Relaxed surfaces of Sc3Bi2Se (P63/mmc)

Miller indices refer to the conventional cell with roughly a = 4.1 Å, c = 20.4 Å. A slab's termination, or an adsorbate's site, needn't be the most stable one. Unless it was free, the lattice is the bulk crystal's, which may come from another functional.

A (10-10) slab (8 Bi, 12 Sc and 4 Se atoms), relaxed in RPBE with the first 6 atoms held:
24
Lattice="4.1845 0 0 0 20.925 0 0 0 20.9398" pbc="T T F"
Se 0 5.231 9.866
Bi 0 12.276 9.866
Bi 0 19.112 9.866
Bi 2.092 1.813 11.074
Bi 2.092 8.649 11.074
Se 2.092 15.694 11.074
Bi 0 1.839 7.264
Bi 0 8.624 7.264
Se 0 15.694 7.725
Sc 2.092 0.148 8.637
Sc 2.092 10.315 8.637
Sc 2.092 3.487 8.676
Sc 2.092 6.976 8.676
Sc 2.092 14.183 8.83
Sc 2.092 17.204 8.83
Sc 0 3.721 12.11
Sc 0 6.742 12.11
Sc 0 10.61 12.302
Sc 0 13.949 12.264
Sc 0 17.438 12.264
Sc 0 20.777 12.302
Se 2.092 5.231 13.215
Bi 2.092 12.301 13.676
Bi 2.092 19.086 13.676

A (10-10) slab (8 Bi, 12 Sc and 4 Se atoms), relaxed in RPBE with the first 12 atoms held:
24
Lattice="4.1845 0 0 0 20.925 0 0 0 20.9398" pbc="T T F"
Bi 0 1.839 6.014
Bi 0 8.624 6.014
Se 0 15.694 6.475
Sc 2.092 0.148 7.387
Sc 2.092 3.487 7.426
Sc 2.092 6.976 7.426
Sc 2.092 10.315 7.387
Sc 2.092 14.183 7.58
Sc 2.092 17.204 7.58
Se 0 5.231 8.616
Bi 0 12.276 8.616
Bi 0 19.112 8.616
Se 2.092 15.694 9.94
Bi 2.092 1.707 10.012
Bi 2.092 8.756 10.012
Sc 0 3.704 10.857
Sc 0 6.758 10.857
Sc 0 13.968 11.029
Sc 0 17.42 11.029
Sc 0 10.692 11.137
Sc 0 20.696 11.137
Se 2.092 5.231 11.95
Bi 2.092 12.37 12.507
Bi 2.092 19.017 12.507

A (10-10) slab with N added as an adsorbate (16 Bi, 1 N, 24 Sc and 8 Se atoms), relaxed in RPBE with the first 24 atoms held:
49
Lattice="8.3691 0 0 0 20.925 0 0 0 20.9398" pbc="T T F"
Bi 0 1.839 6.014
Bi 4.185 1.839 6.014
Bi 0 8.624 6.014
Bi 4.185 8.624 6.014
Se 0 15.694 6.475
Se 4.185 15.694 6.475
Sc 2.092 0.148 7.387
Sc 6.277 0.148 7.387
Sc 2.092 3.487 7.426
Sc 6.277 3.487 7.426
Sc 2.092 6.976 7.426
Sc 6.277 6.976 7.426
Sc 2.092 10.315 7.387
Sc 6.277 10.315 7.387
Sc 2.092 14.183 7.58
Sc 6.277 14.183 7.58
Sc 2.092 17.204 7.58
Sc 6.277 17.204 7.58
Se 0 5.231 8.616
Se 4.185 5.231 8.616
Bi 0 12.276 8.616
Bi 4.185 12.276 8.616
Bi 0 19.112 8.616
Bi 4.185 19.112 8.616
Se 2.219 15.694 9.874
Se 6.15 15.694 9.874
Bi 2.077 1.73 9.986
Bi 6.292 1.73 9.986
Bi 2.077 8.732 9.986
Bi 6.292 8.732 9.986
Sc 0 3.712 10.862
Sc 4.185 3.708 10.858
Sc 0 6.751 10.862
Sc 4.185 6.755 10.858
Sc 4.185 10.597 11.096
Sc 0 10.679 11.139
Sc 4.185 13.901 11.067
Sc 4.185 17.486 11.067
Sc 0 20.708 11.139
Sc 4.185 20.79 11.096
Sc 0 14.132 11.368
Sc 0 17.256 11.368
Se 2.094 5.231 11.947
Se 6.275 5.231 11.947
N 0 15.694 12.379
Bi 2.163 12.226 12.569
Bi 6.206 12.226 12.569
Bi 2.163 19.162 12.569
Bi 6.206 19.162 12.569

A (10-10) slab with N added as an adsorbate (16 Bi, 1 N, 24 Sc and 8 Se atoms), relaxed in RPBE with the first 24 atoms held:
49
Lattice="8.3691 0 0 0 20.925 0 0 0 20.9398" pbc="T T F"
Bi 0 1.839 6.014
Bi 4.185 1.839 6.014
Bi 0 8.624 6.014
Bi 4.185 8.624 6.014
Se 0 15.694 6.475
Se 4.185 15.694 6.475
Sc 2.092 0.148 7.387
Sc 6.277 0.148 7.387
Sc 2.092 3.487 7.426
Sc 6.277 3.487 7.426
Sc 2.092 6.976 7.426
Sc 6.277 6.976 7.426
Sc 2.092 10.315 7.387
Sc 6.277 10.315 7.387
Sc 2.092 14.183 7.58
Sc 6.277 14.183 7.58
Sc 2.092 17.204 7.58
Sc 6.277 17.204 7.58
Se 0 5.231 8.616
Se 4.185 5.231 8.616
Bi 0 12.276 8.616
Bi 4.185 12.276 8.616
Bi 0 19.112 8.616
Bi 4.185 19.112 8.616
Bi 6.277 1.873 9.932
Se 2.092 15.633 9.861
Bi 2.092 8.764 10.009
Bi 6.277 8.777 10.004
Se 6.277 15.717 9.957
Bi 2.092 1.684 10.066
Sc 4.201 6.783 10.845
Sc 8.353 6.783 10.845
Sc 0.048 3.739 10.877
Sc 4.137 3.739 10.877
Sc 4.208 13.989 10.991
Sc 8.345 13.989 10.991
Sc 4.399 20.818 11.025
Sc 8.154 20.818 11.025
Sc 0.009 10.695 11.136
Sc 4.176 10.695 11.136
Sc 0.372 17.597 11.292
Sc 3.812 17.597 11.292
Se 2.092 5.283 11.966
Se 6.277 5.252 11.951
N 2.092 17.589 12.252
Bi 2.092 12.414 12.467
Bi 6.277 12.383 12.482
Bi 6.277 19.061 12.511
Bi 2.092 19.798 12.78

A (10-10) slab (16 Bi, 24 Sc and 8 Se atoms), relaxed in RPBE with the first 24 atoms held:
48
Lattice="8.3691 0 0 0 20.925 0 0 0 20.9398" pbc="T T F"
Bi 0 1.839 6.014
Bi 4.185 1.839 6.014
Bi 0 8.624 6.014
Bi 4.185 8.624 6.014
Se 0 15.694 6.475
Se 4.185 15.694 6.475
Sc 2.092 0.148 7.387
Sc 6.277 0.148 7.387
Sc 2.092 3.487 7.426
Sc 6.277 3.487 7.426
Sc 2.092 6.976 7.426
Sc 6.277 6.976 7.426
Sc 2.092 10.315 7.387
Sc 6.277 10.315 7.387
Sc 2.092 14.183 7.58
Sc 6.277 14.183 7.58
Sc 2.092 17.204 7.58
Sc 6.277 17.204 7.58
Se 0 5.231 8.616
Se 4.185 5.231 8.616
Bi 0 12.276 8.616
Bi 4.185 12.276 8.616
Bi 0 19.112 8.616
Bi 4.185 19.112 8.616
Se 2.092 15.694 9.939
Se 6.277 15.694 9.939
Bi 2.092 1.705 10.01
Bi 6.277 1.705 10.01
Bi 2.092 8.757 10.01
Bi 6.277 8.757 10.01
Sc 0 3.701 10.854
Sc 4.185 3.701 10.854
Sc 0 6.762 10.854
Sc 4.185 6.762 10.854
Sc 0 13.97 11.031
Sc 4.185 13.971 11.028
Sc 0 17.417 11.031
Sc 4.185 17.417 11.028
Sc 0 10.693 11.136
Sc 4.185 10.693 11.135
Sc 0 20.695 11.136
Sc 4.185 20.695 11.135
Se 2.092 5.231 11.944
Se 6.277 5.231 11.944
Bi 2.093 12.372 12.507
Bi 6.276 12.372 12.507
Bi 2.093 19.015 12.507
Bi 6.276 19.015 12.507
